Relaxed surfaces of Zr2CO (Fd-3m)

Miller indices refer to the conventional cell with roughly a = 9.3 Å. A slab's termination, or an adsorbate's site, needn't be the most stable one. Unless it was free, the lattice is the bulk crystal's, which may come from another functional.

A (100) slab with OH added as an adsorbate (8 C, 1 H, 9 O and 16 Zr atoms), relaxed in RPBE with the first 16 atoms held:
34
Lattice="6.6501 0 0 0 6.6501 0 0 0 22.1933" pbc="T T F"
C 3.347 0 6.249
C 6.628 0 6.249
O 3.388 3.325 6.304
O 6.587 3.325 6.304
Zr 1.663 1.568 6.445
Zr 1.663 5.082 6.445
Zr 4.988 1.536 6.45
Zr 4.988 5.114 6.45
Zr 0.091 0 8.638
Zr 3.234 0 8.638
O 4.988 1.703 8.6
O 4.988 4.947 8.6
C 1.663 1.663 8.675
Zr 0.103 3.325 8.739
Zr 3.222 3.325 8.739
C 1.663 4.987 8.675
Zr 1.642 1.753 10.964
C 0.004 3.325 11.018
C 3.323 3.325 11.028
Zr 1.642 4.897 10.964
O 0.04 0 11.131
O 3.313 0 11.099
Zr 5.004 1.747 11.051
Zr 5.004 4.903 11.051
Zr 3.43 0 13.245
Zr 3.403 3.325 13.223
Zr 6.543 3.325 13.241
O 1.666 1.614 13.299
O 1.666 5.036 13.299
C 4.971 1.636 13.407
C 4.971 5.014 13.407
Zr 6.538 0 13.634
O 0.322 0 15.593
H 6.387 0 16.361

A (100) slab with OH added as an adsorbate (8 C, 1 H, 9 O and 16 Zr atoms), relaxed in RPBE with the first 16 atoms held:
34
Lattice="6.6501 0 0 0 6.6501 0 0 0 22.1933" pbc="T T F"
C 3.347 0 6.249
C 6.628 0 6.249
O 3.388 3.325 6.304
O 6.587 3.325 6.304
Zr 1.663 1.568 6.445
Zr 1.663 5.082 6.445
Zr 4.988 1.536 6.45
Zr 4.988 5.114 6.45
Zr 0.091 0 8.638
Zr 3.234 0 8.638
O 4.988 1.703 8.6
O 4.988 4.947 8.6
C 1.663 1.663 8.675
Zr 0.103 3.325 8.739
Zr 3.222 3.325 8.739
C 1.663 4.987 8.675
Zr 1.663 1.758 10.964
C 3.334 3.324 11.02
C 6.641 3.324 11.02
Zr 1.663 4.885 10.97
Zr 4.988 1.727 11.079
Zr 4.988 4.922 11.086
O 0.073 6.646 11.285
O 3.252 6.646 11.285
O 1.663 1.769 13.198
Zr 3.409 3.322 13.227
Zr 6.566 3.322 13.227
O 1.663 4.827 13.219
Zr 3.384 0.012 13.479
Zr 6.591 0.012 13.479
C 4.988 1.612 13.466
C 4.988 5.041 13.476
O 1.663 0.069 15.083
H 1.663 5.981 15.712

A (100) slab (8 C, 8 O and 16 Zr atoms), relaxed in RPBE with the first 16 atoms held:
32
Lattice="6.6501 0 0 0 6.6501 0 0 0 22.1933" pbc="T T F"
C 3.347 0 6.249
C 6.628 0 6.249
O 3.388 3.325 6.304
O 6.587 3.325 6.304
Zr 1.663 1.568 6.445
Zr 1.663 5.082 6.445
Zr 4.988 1.536 6.45
Zr 4.988 5.114 6.45
Zr 0.091 0 8.638
Zr 3.234 0 8.638
O 4.988 1.703 8.6
O 4.988 4.947 8.6
C 1.663 1.663 8.675
Zr 0.103 3.325 8.739
Zr 3.222 3.325 8.739
C 1.663 4.987 8.675
Zr 1.664 1.764 10.955
C 0.003 3.325 11.023
C 3.324 3.325 11.021
Zr 1.664 4.886 10.955
O 0.049 0 11.094
O 3.276 0 11.093
Zr 4.988 1.752 11.056
Zr 4.988 4.898 11.056
Zr 3.454 0 13.244
Zr 6.519 0 13.245
Zr 3.421 3.325 13.249
Zr 6.553 3.325 13.251
O 1.661 1.605 13.381
C 4.987 1.642 13.443
O 1.661 5.046 13.381
C 4.987 5.008 13.443
